Relaxed structures from a DFT study of these cases:
- an N dangling bond (backed by two Ga and one Al) with O in place of the N near the interface of Al2O3 on Al0.25Ga0.75N(0001)
- an N dangling bond (backed by two Ga and one Al) near the interface of Al2O3 on Al0.25Ga0.75N(0001)

They can include metastable forms and reference structures, such as a clean host or a free molecule. Learned potentials proposed many of the starting structures, and made any amorphous part.

A periodic cell (Al71Ga56H3N74O80), relaxed in r2SCAN:
284
Lattice="11.4785 0 0 -0.4415 11.47 0 -0.3357 -0.4538 23.5157" pbc="T T T"
N 3.485 0.89 0.019
N 5.571 3.18 0.044
N 2.522 4.02 0.122
N 10.953 4.811 0.116
N 7.832 5.498 0.072
N 0.805 10.073 0.063
N 0.354 1.681 0.195
N 8.721 2.401 0.153
N 4.679 6.296 0.207
N 6.914 8.592 0.188
N 6.527 0.16 0.318
N 10.047 7.838 0.328
N 3.927 9.316 0.259
N 9.111 10.92 0.33
O 1.739 7.084 0.434
Al 5.169 1.46 0.73
Ga 2.177 2.187 0.724
Ga 10.474 3.01 0.749
Ga 7.343 3.721 0.69
Ga 4.318 4.467 0.772
Ga 1.214 5.254 0.817
Ga 9.56 6 0.814
Ga 6.52 6.766 0.783
Ga 2.562 10.627 0.764
Ga 10.954 11.335 0.806
Al 8.278 0.719 0.88
Al 3.441 7.565 0.852
Ga 0.349 8.354 0.859
Ga 8.663 9.09 0.901
Al 5.652 9.83 0.863
N 5.165 1.393 2.674
N 2.147 2.171 2.699
N 10.509 2.97 2.703
N 7.392 3.726 2.69
N 4.309 4.491 2.731
N 6.515 6.798 2.738
N 3.399 7.564 2.745
N 5.654 9.893 2.748
N 2.546 10.67 2.725
N 10.943 11.372 2.749
N 8.234 0.683 2.759
N 1.231 5.299 2.766
N 9.605 6.013 2.767
N 0.383 8.31 2.798
N 8.718 9.09 2.817
Al 6.496 0.184 3.341
Al 3.437 0.933 3.338
Ga 5.632 3.194 3.322
Ga 2.543 3.975 3.349
Ga 0.36 1.699 3.353
Ga 8.729 2.475 3.354
Ga 10.941 4.745 3.385
Ga 7.824 5.502 3.36
Ga 4.746 6.286 3.358
Al 1.679 7.046 3.365
Ga 10.061 7.806 3.387
Ga 6.944 8.579 3.406
Ga 3.864 9.365 3.353
Ga 0.803 10.117 3.401
Ga 9.157 10.892 3.392
N 6.517 0.178 5.242
N 3.401 0.897 5.255
N 0.309 1.722 5.313
N 8.781 2.475 5.314
N 5.641 3.213 5.281
N 2.54 3.976 5.301
N 10.923 4.704 5.344
N 7.807 5.544 5.314
N 4.792 6.314 5.315
N 1.66 7.035 5.27
N 10.03 7.838 5.337
N 3.836 9.389 5.304
N 0.822 10.127 5.346
N 9.168 10.838 5.345
N 6.985 8.561 5.358
Ga 8.281 0.68 5.926
Ga 5.172 1.429 5.904
Ga 2.094 2.191 5.947
Al 10.501 2.957 5.95
Ga 7.412 3.732 5.918
Ga 4.317 4.506 5.893
Ga 9.601 6.025 5.923
Al 6.527 6.806 5.912
Ga 3.424 7.58 5.915
Ga 0.345 8.325 5.937
Al 8.731 9.086 5.933
Ga 5.63 9.868 5.917
Al 2.548 10.633 5.928
Ga 11.385 -0.082 5.962
Ga 1.219 5.256 5.95
N 4.27 4.495 7.834
N 6.533 6.807 7.8
N 8.752 9.098 7.829
N 2.566 10.607 7.828
N -0.059 -0.051 7.921
N 8.285 0.705 7.886
N 5.159 1.445 7.855
N 2.057 2.227 7.926
N 10.498 2.903 7.861
N 7.439 3.698 7.873
N 1.251 5.225 7.928
N 9.617 6.011 7.866
N 3.431 7.623 7.87
N 0.347 8.315 7.887
N 5.584 9.875 7.866
Ga 5.628 3.235 8.441
Ga 4.758 6.299 8.415
Ga 6.962 8.617 8.444
Ga 6.502 0.192 8.504
Ga 3.395 0.922 8.514
Al 0.33 1.688 8.545
Al 8.749 2.447 8.466
Al 2.572 3.969 8.48
Ga 10.907 4.719 8.507
Ga 7.839 5.522 8.47
Ga 1.678 7.053 8.508
Ga 10.057 7.793 8.508
Al 3.855 9.378 8.473
Ga 0.807 10.094 8.538
Ga 9.193 10.884 8.503
N 4.768 6.279 10.335
N 8.778 2.465 10.351
N 5.605 3.27 10.379
N 2.654 3.98 10.391
N 7.813 5.535 10.42
N 6.939 8.697 10.378
N 3.856 9.415 10.371
N 9.214 10.883 10.45
N 6.461 0.205 10.467
N 3.368 0.89 10.485
N 0.304 1.681 10.495
N 10.877 4.695 10.48
N 1.694 7.029 10.483
N 10.062 7.758 10.456
N 0.851 10.045 10.504
Ga 7.407 3.714 10.92
Ga 1.236 5.2 10.891
Ga 5.124 1.514 11.032
Al 10.459 2.929 11.048
Al 4.384 4.562 10.987
Ga 6.504 6.863 10.961
Ga 3.496 7.598 10.976
Ga 8.748 9.106 11.004
Al 5.596 9.906 10.992
Ga 8.28 0.683 11.068
Ga 2.085 2.23 11.068
Ga 0.34 8.256 11.147
Al 2.554 10.599 11.115
Ga -0.06 -0.184 11.188
Ga 9.541 6.008 11.175
H 8.31 0.688 12.602
O 4.746 4.764 12.748
O 1.17 4.992 12.721
O 6.602 7.337 12.728
O 5.342 9.902 12.733
O 7.341 3.365 12.754
O 3.876 7.477 12.78
O 9.07 8.957 12.826
O 4.736 2.025 12.852
O 10.41 2.975 12.874
O 2.595 10.784 12.912
O 1.872 2.425 12.99
O 9.007 6.103 13.009
O 0.237 7.875 13.05
O -0.243 10.726 12.992
Al 5.694 3.389 13.627
Al 8.161 7.641 13.559
Al 0.516 3.568 13.673
Al 5.326 8.287 13.699
Al 8.765 2.847 13.751
Al 3.992 6.029 13.803
Al 0.84 6.373 13.786
Al 4.173 10.731 13.834
Al 3.319 2.171 13.989
Al 10.577 9.19 13.951
Al 1.144 11.158 14.189
O 8.691 1.278 14.626
O -0.36 5.343 14.594
O 2.409 6.171 14.655
O 5.548 0.398 14.82
O 4.145 3.547 14.842
Al 9.338 5.698 14.797
O 6.97 8.557 14.757
O 5.106 6.768 14.92
O 4.247 9.302 14.869
O 3.098 0.696 15.001
O 9.608 7.596 14.987
O 0.441 0.802 15.062
O 6.686 2.912 15.089
O 9.031 3.946 15.058
O 0.754 9.651 15.123
O 9.478 10.19 15.121
Al 10.17 0.444 15.262
Al 7.047 1.086 15.44
O 0.868 3.353 15.405
O 7.528 5.847 15.523
Al 8.005 9.542 15.848
Al 6.514 7.23 16.012
Al 7.501 4.136 16.184
Al -0.11 4.74 16.333
Al 4.512 0.758 16.357
Al 2.358 6.357 16.424
O 7.268 11.009 16.416
Al 0.557 1.928 16.556
Al 4.35 3.87 16.585
Al 4.034 9.034 16.561
O 2.519 8.105 16.737
O 10.312 1.279 16.785
O 9.75 5.689 16.819
Al 0.994 9.118 16.776
O 0.738 6.151 16.869
Al 9.655 7.472 16.908
O 6.151 1.343 17.042
O 7.993 8.165 16.982
O 3.816 2.273 17.131
O 5.931 4.426 17.228
O 5.316 7.949 17.222
O 3.267 5.119 17.291
O 10.81 8.782 17.3
O 3.953 10.666 17.301
O -0.206 3.41 17.551
O 8.487 3.704 17.671
Al 7.16 0.292 17.939
O 1.514 1.323 17.995
Al 9.61 2.385 17.954
O 1.57 9.811 18.366
Al 9.079 5.25 18.56
O 8.484 1.11 18.657
Al 3.263 2.236 18.811
O 9.727 7.119 18.864
Al 5.068 7.583 18.943
Al 10.273 9.207 18.975
Al 1.517 -0.083 19.106
Al 5.887 4.548 19.05
O 5.898 10.71 19.096
O 2.101 3.593 19.207
Al 2.922 5.223 19.243
O 8.677 10.02 19.211
Al 4.082 10.572 19.221
O -0.636 10.923 19.182
Al 0.275 3.364 19.337
O 4.648 5.921 19.301
O 3.745 8.734 19.26
O 1.685 6.565 19.351
O 3.397 0.53 19.478
O 10.555 2.062 19.484
O 4.786 3.191 19.53
O 10.643 4.843 19.497
Al 1.946 8.367 19.524
Al 9.843 0.392 19.566
O 7.525 5.124 19.578
Al -0.18 6.576 19.702
Al 7.103 9.604 19.726
O 6.495 8.009 19.808
O 0.116 8.432 19.954
O 1.573 -0.343 21.026
O 6.705 2 21.224
O 0.538 3.522 21.221
O 3.041 5.034 21.162
O 3.981 10.532 21.2
O 9.286 0.527 21.294
O 2.049 8.599 21.335
O 3.394 2.208 21.436
Al 5.215 2.857 21.416
O 5.781 4.683 21.43
O 8.928 3.77 21.479
Al 7.58 5.047 21.514
O 10.803 6.287 21.456
O 7.226 9.675 21.499
Al 3.175 0.378 21.55
O 8.01 6.843 21.612
O 4.816 7.559 21.6
O 10.014 9.194 21.624
Al 0.473 9.504 21.623
Al 10.589 4.473 21.709
Al 8.326 2.04 21.77
Al 2.228 3.565 21.752
Al 6.616 7.991 21.756
Al 4.449 5.816 21.854
Al 3.66 8.919 21.908
Al 9.624 7.457 22.014
Al 8.74 10.393 22.026
H 0.014 1.205 22.689
H 6.218 -0.31 22.807

A periodic cell (Al71Ga56H3N74O80, charge +2), relaxed in r2SCAN:
284
Lattice="11.4785 0 0 -0.4415 11.47 0 -0.3357 -0.4538 23.5157" pbc="T T T"
N 3.496 0.898 0.028
N 2.533 4.02 0.127
N 10.949 4.807 0.11
N 7.831 5.497 0.102
N 0.805 10.076 0.062
N 0.362 1.681 0.2
N 8.72 2.402 0.18
N 4.678 6.295 0.223
N 6.918 8.586 0.196
N 6.53 0.148 0.34
N 10.046 7.84 0.326
N 3.93 9.319 0.256
N 9.112 10.923 0.336
N 5.603 3.17 0.405
O 1.74 7.083 0.436
Ga 2.183 2.185 0.736
Al 5.164 1.397 0.803
Ga 10.487 3.007 0.755
Ga 7.398 3.733 0.753
Ga 4.293 4.496 0.816
Ga 1.208 5.256 0.812
Ga 9.57 6.009 0.816
Ga 6.522 6.769 0.796
Ga 2.559 10.623 0.762
Ga 10.957 11.334 0.809
Al 8.28 0.711 0.899
Al 3.437 7.576 0.854
Ga 0.349 8.356 0.855
Ga 8.666 9.091 0.905
Al 5.654 9.818 0.872
N 5.165 1.372 2.734
N 2.152 2.169 2.709
N 10.515 2.969 2.711
N 3.401 7.565 2.749
N 2.546 10.667 2.725
N 8.238 0.68 2.777
N 7.405 3.729 2.757
N 4.306 4.494 2.78
N 1.231 5.297 2.764
N 9.61 6.016 2.773
N 6.518 6.797 2.755
N 0.385 8.31 2.796
N 8.722 9.089 2.823
N 5.657 9.887 2.758
N 10.947 11.371 2.752
Ga 5.631 3.182 3.341
Al 6.509 0.166 3.367
Al 3.426 0.922 3.361
Ga 0.364 1.694 3.361
Ga 8.75 2.46 3.376
Ga 2.526 3.971 3.364
Ga 10.944 4.746 3.391
Ga 7.837 5.519 3.38
Ga 4.746 6.301 3.374
Al 1.678 7.046 3.365
Ga 10.069 7.81 3.39
Ga 6.951 8.583 3.414
Ga 3.865 9.367 3.358
Ga 0.805 10.114 3.402
Ga 9.167 10.887 3.399
N 6.524 0.172 5.263
N 3.402 0.893 5.271
N 0.314 1.72 5.318
N 8.786 2.473 5.333
N 5.647 3.212 5.3
N 2.544 3.974 5.311
N 10.928 4.704 5.349
N 7.815 5.543 5.331
N 4.795 6.312 5.326
N 1.663 7.034 5.269
N 10.034 7.836 5.341
N 3.84 9.387 5.309
N 0.826 10.124 5.348
N 6.991 8.56 5.365
N 9.175 10.836 5.352
Ga 8.29 0.673 5.934
Ga 5.174 1.421 5.912
Ga 7.419 3.73 5.93
Ga 4.319 4.505 5.902
Ga 9.613 6.027 5.931
Al 6.53 6.809 5.918
Ga 3.421 7.582 5.919
Ga 0.349 8.325 5.94
Al 8.736 9.085 5.936
Ga 5.631 9.861 5.924
Al 2.549 10.627 5.936
Ga -0.087 -0.084 5.965
Ga 2.097 2.187 5.958
Al 10.512 2.957 5.96
Ga 1.222 5.26 5.958
N 4.277 4.492 7.838
N 6.54 6.802 7.804
N 8.76 9.093 7.835
N 2.572 10.602 7.832
N -0.052 -0.056 7.925
N 8.294 0.699 7.894
N 5.168 1.44 7.861
N 2.064 2.223 7.929
N 10.506 2.9 7.869
N 7.449 3.695 7.881
N 1.258 5.223 7.928
N 9.625 6.009 7.871
N 3.437 7.618 7.867
N 0.354 8.311 7.887
N 5.593 9.869 7.873
Ga 5.634 3.232 8.444
Ga 4.761 6.297 8.418
Ga 6.97 8.611 8.449
Ga 6.509 0.187 8.5
Ga 3.4 0.916 8.518
Al 8.76 2.443 8.467
Al 2.578 3.965 8.485
Ga 10.917 4.717 8.514
Ga 7.848 5.521 8.476
Ga 1.685 7.049 8.512
Ga 10.068 7.791 8.513
Al 3.859 9.372 8.476
Ga 0.815 10.089 8.543
Ga 9.205 10.88 8.5
Al 0.34 1.684 8.552
N 4.776 6.277 10.331
N 8.787 2.45 10.358
N 5.615 3.266 10.374
N 2.664 3.975 10.391
N 7.824 5.531 10.42
N 6.949 8.69 10.38
N 3.863 9.408 10.367
N 6.472 0.201 10.468
N 3.376 0.885 10.482
N 0.313 1.674 10.496
N 10.887 4.692 10.481
N 1.703 7.026 10.48
N 10.073 7.755 10.457
N 0.856 10.039 10.503
N 9.227 10.874 10.454
Ga 7.414 3.711 10.914
Ga 1.248 5.197 10.894
Ga 8.286 0.673 11.044
Ga 5.128 1.512 11.029
Al 10.475 2.925 11.05
Al 4.393 4.559 10.984
Ga 6.509 6.853 10.966
Ga 3.502 7.595 10.98
Ga 8.754 9.097 11.011
Al 5.6 9.897 10.994
Ga 2.094 2.225 11.07
Al 2.561 10.591 11.111
Ga -0.045 -0.187 11.196
Ga 9.554 6.004 11.179
Ga 0.352 8.253 11.152
H 8.335 0.605 12.597
O 7.359 3.353 12.739
O 4.775 4.771 12.733
O 1.191 4.995 12.722
O 6.605 7.34 12.726
O 5.341 9.902 12.729
O 4.749 2.022 12.84
O 3.882 7.47 12.778
O 9.076 8.951 12.825
O 10.425 2.981 12.87
O 2.591 10.768 12.899
O 1.877 2.423 12.987
O 9.021 6.107 13.003
O 0.25 7.875 13.044
O -0.244 10.726 12.996
Al 5.708 3.389 13.609
Al 8.161 7.637 13.564
Al 8.784 2.865 13.742
Al 0.53 3.574 13.67
Al 5.325 8.29 13.699
Al 4.006 6.021 13.801
Al 0.862 6.38 13.784
Al 4.166 10.733 13.826
Al 3.33 2.165 13.973
Al 10.585 9.175 13.961
Al 1.152 11.146 14.184
O 8.702 1.266 14.565
O -0.339 5.352 14.593
O 2.424 6.172 14.66
O 5.569 0.394 14.798
O 4.153 3.56 14.803
Al 9.365 5.711 14.785
O 6.975 8.566 14.752
O 5.116 6.77 14.917
O 4.243 9.305 14.864
O 3.121 0.672 14.967
O 9.636 7.606 14.982
O 0.451 0.793 15.069
O 6.713 2.913 15.066
O 9.059 3.953 15.054
O 0.756 9.643 15.124
O 9.482 10.188 15.117
Al 10.176 0.438 15.241
Al 7.06 1.09 15.419
O 0.869 3.354 15.405
O 7.559 5.871 15.478
Al 8.007 9.549 15.845
Al 6.523 7.234 16.002
Al 7.526 4.157 16.14
Al 4.534 0.746 16.321
Al -0.104 4.746 16.332
Al 2.362 6.363 16.425
O 7.286 11.029 16.407
Al 0.533 1.935 16.535
Al 4.349 3.879 16.539
Al 4.035 9.038 16.554
O 10.285 1.3 16.759
O 9.758 5.698 16.819
O 2.521 8.11 16.752
Al 0.996 9.124 16.782
O 0.746 6.149 16.883
Al 9.666 7.482 16.901
O 6.152 1.352 17.022
O 3.802 2.27 17.043
O 8.001 8.168 16.976
O 5.937 4.486 17.126
O 5.325 7.964 17.215
O 3.267 5.108 17.285
O 10.812 8.792 17.313
O 3.95 10.675 17.294
O -0.209 3.413 17.554
O 8.474 3.722 17.662
Al 7.159 0.302 17.924
Al 9.597 2.398 17.95
O 1.518 1.317 17.98
O 1.573 9.824 18.376
Al 3.119 2.187 18.648
Al 9.081 5.267 18.551
O 8.466 1.133 18.668
Al 5.9 4.623 18.909
O 9.726 7.119 18.873
Al 5.071 7.609 18.934
Al 10.263 9.211 18.986
Al 1.504 -0.09 19.129
O 5.892 10.733 19.093
O 2.096 3.58 19.197
Al 2.929 5.221 19.219
O 8.667 10.037 19.222
Al 4.074 10.589 19.208
O -0.646 10.932 19.204
Al 0.262 3.373 19.342
O 4.66 5.939 19.273
O 3.747 8.747 19.268
O 4.81 3.242 19.361
O 1.688 6.562 19.357
O 3.396 0.573 19.479
O 10.554 2.062 19.479
O 10.628 4.839 19.517
Al 1.949 8.368 19.525
Al 9.825 0.401 19.574
O 7.5 5.135 19.563
Al -0.178 6.582 19.708
Al 7.091 9.625 19.736
O 6.493 8.024 19.814
O 0.117 8.438 19.96
O 1.591 -0.32 21.037
Al 5.186 2.899 21.072
O 3.06 5.025 21.139
O 0.551 3.524 21.225
O 3.987 10.544 21.193
O 9.245 0.54 21.302
O 6.623 1.996 21.339
O 2.051 8.609 21.336
O 3.504 2.254 21.477
O 8.898 3.759 21.479
O 5.755 4.634 21.467
Al 7.557 5.037 21.496
O 10.798 6.287 21.461
O 7.214 9.679 21.512
Al 3.209 0.397 21.554
O 7.995 6.823 21.621
O 4.815 7.547 21.609
O 10.004 9.198 21.624
Al 0.477 9.512 21.622
Al 10.58 4.47 21.693
Al 8.293 2.04 21.799
Al 2.248 3.572 21.754
Al 6.612 7.99 21.754
Al 4.445 5.808 21.867
Al 3.665 8.925 21.898
Al 9.616 7.456 22.01
Al 8.731 10.396 22.03
H 0.026 1.208 22.694
H 6.205 -0.309 22.829

A periodic cell (Al71Ga56H3N74O80, charge +1, net moment 1 μB), relaxed in r2SCAN:
284
Lattice="11.4785 0 0 -0.4415 11.47 0 -0.3357 -0.4538 23.5157" pbc="T T T"
N 3.486 0.896 0.012
N 5.575 3.184 0.041
N 2.527 4.017 0.113
N 10.96 4.809 0.122
N 7.841 5.5 0.079
N 0.804 10.077 0.062
N 0.355 1.682 0.2
N 8.728 2.403 0.164
N 4.681 6.299 0.212
N 6.915 8.594 0.19
N 6.53 0.163 0.319
N 10.053 7.84 0.329
N 3.928 9.321 0.257
N 9.111 10.921 0.331
O 1.743 7.086 0.434
Al 5.171 1.459 0.73
Ga 2.177 2.187 0.726
Ga 7.352 3.724 0.7
Ga 10.48 3.01 0.76
Ga 4.318 4.471 0.775
Ga 1.222 5.256 0.819
Ga 9.568 6.003 0.821
Ga 6.524 6.768 0.788
Ga 2.561 10.63 0.763
Ga 10.954 11.336 0.809
Al 8.28 0.719 0.887
Al 3.443 7.57 0.854
Ga 0.353 8.357 0.861
Ga 8.665 9.091 0.903
Al 5.653 9.833 0.865
N 5.167 1.397 2.675
N 2.15 2.173 2.701
N 10.512 2.973 2.712
N 7.394 3.728 2.696
N 4.312 4.492 2.732
N 6.519 6.801 2.741
N 3.402 7.568 2.747
N 2.548 10.674 2.724
N 8.236 0.685 2.766
N 1.236 5.301 2.767
N 9.609 6.016 2.773
N 0.387 8.313 2.8
N 8.72 9.092 2.819
N 5.656 9.897 2.751
N 10.944 11.374 2.753
Al 6.498 0.186 3.344
Al 3.44 0.936 3.339
Ga 5.634 3.195 3.326
Ga 0.362 1.7 3.357
Ga 8.732 2.477 3.359
Ga 2.546 3.976 3.35
Ga 10.946 4.748 3.388
Ga 7.827 5.505 3.363
Ga 4.749 6.289 3.358
Al 1.682 7.05 3.365
Ga 10.064 7.81 3.389
Ga 6.946 8.583 3.409
Ga 3.866 9.369 3.354
Ga 0.805 10.12 3.402
Ga 9.159 10.893 3.396
N 6.52 0.182 5.248
N 3.404 0.899 5.259
N 0.311 1.724 5.319
N 8.782 2.478 5.322
N 5.644 3.215 5.287
N 2.542 3.978 5.303
N 10.926 4.707 5.348
N 7.808 5.546 5.319
N 4.794 6.316 5.316
N 1.663 7.039 5.272
N 10.032 7.842 5.34
N 3.838 9.392 5.308
N 0.824 10.131 5.349
N 6.987 8.565 5.363
N 9.169 10.842 5.353
Ga 8.283 0.683 5.928
Ga 5.174 1.431 5.905
Ga 2.097 2.193 5.946
Ga 7.414 3.735 5.921
Ga 4.318 4.51 5.891
Ga 1.222 5.26 5.947
Ga 9.604 6.029 5.919
Al 6.528 6.809 5.911
Ga 3.427 7.584 5.914
Ga 0.347 8.329 5.935
Al 8.732 9.089 5.934
Ga 5.631 9.871 5.918
Al 2.55 10.635 5.928
Ga 11.387 -0.08 5.963
Al 10.503 2.96 5.952
N 4.27 4.498 7.834
N 6.533 6.811 7.802
N 8.754 9.102 7.836
N 2.567 10.61 7.832
N -0.06 -0.049 7.929
N 8.287 0.709 7.899
N 5.162 1.446 7.864
N 2.059 2.229 7.928
N 10.498 2.906 7.87
N 7.44 3.701 7.883
N 1.254 5.229 7.927
N 9.619 6.016 7.863
N 3.436 7.627 7.872
N 0.349 8.319 7.889
N 5.587 9.881 7.873
Ga 5.624 3.24 8.437
Ga 4.758 6.3 8.415
Ga 6.962 8.619 8.441
Ga 6.504 0.194 8.503
Ga 3.395 0.923 8.511
Al 0.334 1.69 8.542
Al 8.75 2.452 8.465
Al 2.573 3.972 8.475
Ga 10.911 4.727 8.498
Ga 7.843 5.531 8.462
Ga 1.682 7.057 8.5
Ga 10.06 7.795 8.505
Al 3.857 9.381 8.473
Ga 0.808 10.097 8.536
Ga 9.195 10.886 8.501
N 4.768 6.278 10.34
N 8.775 2.473 10.371
N 5.597 3.275 10.379
N 2.653 3.983 10.387
N 7.818 5.545 10.415
N 6.94 8.698 10.379
N 3.859 9.419 10.375
N 6.465 0.208 10.492
N 3.368 0.891 10.488
N 0.306 1.683 10.499
N 10.881 4.704 10.473
N 1.697 7.036 10.478
N 10.065 7.759 10.457
N 0.851 10.049 10.51
N 9.216 10.883 10.471
Ga 7.392 3.734 10.893
Ga 1.24 5.209 10.879
Ga 5.119 1.52 11.03
Al 10.473 2.942 11.031
Al 4.375 4.565 10.992
Ga 6.504 6.865 10.954
Ga 3.496 7.6 10.97
Ga 8.747 9.095 11.002
Al 5.598 9.901 10.994
Ga 8.284 0.681 11.059
Ga 2.088 2.236 11.062
Ga 0.343 8.257 11.137
Al 2.554 10.601 11.111
Ga -0.051 -0.179 11.189
Ga 9.546 6.009 11.174
O 7.323 3.406 12.74
O 1.183 5.01 12.712
O 6.604 7.324 12.727
O 5.355 9.898 12.739
O 4.715 4.748 12.767
O 3.876 7.485 12.777
O 9.065 8.947 12.826
O 4.748 2.014 12.853
O 10.417 3.02 12.86
O 2.589 10.777 12.918
O 1.886 2.438 12.986
O 9.007 6.078 13.022
O 0.238 7.877 13.046
O -0.267 10.732 13.005
H 8.527 0.68 13.356
Al 5.686 3.379 13.634
Al 8.16 7.625 13.556
Al 8.775 2.985 13.687
Al 0.541 3.591 13.66
Al 5.334 8.275 13.697
Al 3.985 6.042 13.797
Al 0.847 6.381 13.784
Al 4.164 10.694 13.826
Al 10.58 9.158 13.948
Al 3.325 2.15 13.987
O 8.701 1.16 14.245
Al 1.153 11.137 14.189
O -0.353 5.35 14.591
O 2.412 6.164 14.66
O 5.48 0.391 14.819
Al 9.351 5.708 14.825
O 6.967 8.556 14.754
O 4.205 3.474 14.878
O 5.112 6.76 14.913
O 4.249 9.282 14.87
O 3.059 0.701 15.02
O 0.459 0.801 15.035
O 9.607 7.6 14.987
O 6.785 2.846 15.068
O 9.054 3.931 15.081
O 0.737 9.64 15.124
O 9.462 10.186 15.099
Al 10.234 0.41 15.166
O 0.882 3.364 15.386
Al 6.932 1.07 15.467
O 7.524 5.832 15.527
Al 7.992 9.551 15.842
Al 6.509 7.225 16.012
Al 7.506 4.13 16.204
Al -0.102 4.741 16.329
O 7.275 11.078 16.343
Al 4.414 0.75 16.388
Al 2.352 6.355 16.429
Al 0.528 1.94 16.509
O 10.16 1.424 16.558
Al 4.324 3.847 16.618
Al 4.022 9.016 16.562
O 2.505 8.101 16.73
O 9.748 5.695 16.805
Al 0.981 9.116 16.785
O 0.733 6.152 16.874
Al 9.649 7.479 16.919
O 7.983 8.181 16.975
O 6.085 1.32 17.056
O 3.772 2.27 17.202
O 5.928 4.389 17.223
O 5.311 7.938 17.22
O 3.258 5.116 17.294
O 10.791 8.794 17.303
O 3.922 10.646 17.296
O -0.206 3.4 17.532
O 8.482 3.715 17.683
Al 7.144 0.29 17.929
O 1.385 1.23 17.898
Al 9.602 2.389 17.919
O 1.559 9.798 18.373
O 8.495 1.092 18.605
Al 9.088 5.255 18.568
Al 3.392 2.273 18.938
O 9.719 7.113 18.857
Al 5.064 7.576 18.947
Al 10.255 9.196 18.991
Al 1.489 -0.081 19.073
Al 5.914 4.559 19.054
O 5.883 10.698 19.069
O 2.124 3.562 19.213
Al 2.916 5.225 19.247
O 8.651 10.015 19.189
Al 4.057 10.559 19.214
O -0.66 10.904 19.203
Al 0.282 3.345 19.32
O 4.654 5.906 19.289
O 3.736 8.72 19.252
O 3.373 0.53 19.448
O 10.548 2.047 19.439
O 1.683 6.558 19.352
O 10.66 4.838 19.471
Al 1.936 8.362 19.53
Al 9.829 0.386 19.567
O 4.862 3.188 19.56
O 7.537 5.136 19.583
Al -0.18 6.567 19.701
Al 7.087 9.603 19.729
O 6.49 8.005 19.808
O 0.107 8.415 19.954
O 1.565 -0.337 21.016
O 6.72 1.987 21.239
O 0.536 3.508 21.207
O 3.049 5.028 21.156
O 3.968 10.532 21.18
O 9.281 0.528 21.289
O 2.042 8.603 21.335
O 3.403 2.207 21.39
O 5.793 4.693 21.447
O 10.793 6.274 21.45
Al 3.162 0.373 21.549
Al 5.25 2.864 21.469
O 8.936 3.769 21.48
Al 7.59 5.055 21.53
O 7.215 9.682 21.498
O 8.011 6.849 21.615
O 4.81 7.559 21.596
O 10.005 9.195 21.613
Al 0.468 9.513 21.622
Al 2.228 3.561 21.744
Al 10.596 4.464 21.721
Al 8.337 2.042 21.787
Al 6.613 7.992 21.761
Al 4.45 5.817 21.863
Al 3.655 8.92 21.907
Al 9.627 7.456 22.017
Al 8.733 10.394 22.029
H 0.015 1.206 22.693
H 6.227 -0.307 22.809
